Relaxed crystal structures

Ba2DyCu2CoO7 (Pmmm), relaxed in r2SCAN:
{"group": "Pmmm", "cell": {"a": 3.841, "b": 3.866, "c": 11.674}, "sites": [["Ba", "2q", 0, 0, 0.313], ["Dy", "1a", 0, 0, 0], ["Cu", "2t", 0.5, 0.5, 0.1349], ["Co", "1h", 0.5, 0.5, 0.5], ["O", "1d", 0.5, 0, 0.5], ["O", "2r", 0, 0.5, 0.1223], ["O", "2s", 0.5, 0, 0.1221], ["O", "2t", 0.5, 0.5, 0.3483]]}

Ba2DyCu2CoO7 (Ima2), relaxed in r2SCAN:
{"group": "Ima2", "cell": {"a": 24.013, "b": 5.497, "c": 5.465}, "sites": [["Dy", "4a", 0, 0, 0], ["Ba", "8c", 0.1516, 0.0005, -0.0018], ["Cu", "8c", 0.0647, 0.4996, -0.0003], ["Co", "4b", 0.25, 0.5575, 0.0299], ["O", "8c", 0.0586, 0.2517, 0.2513], ["O", "8c", 0.0599, 0.7493, 0.7489], ["O", "8c", 0.1778, 0.4695, 0.9894], ["O", "4b", 0.25, 0.6378, 0.3655]]}
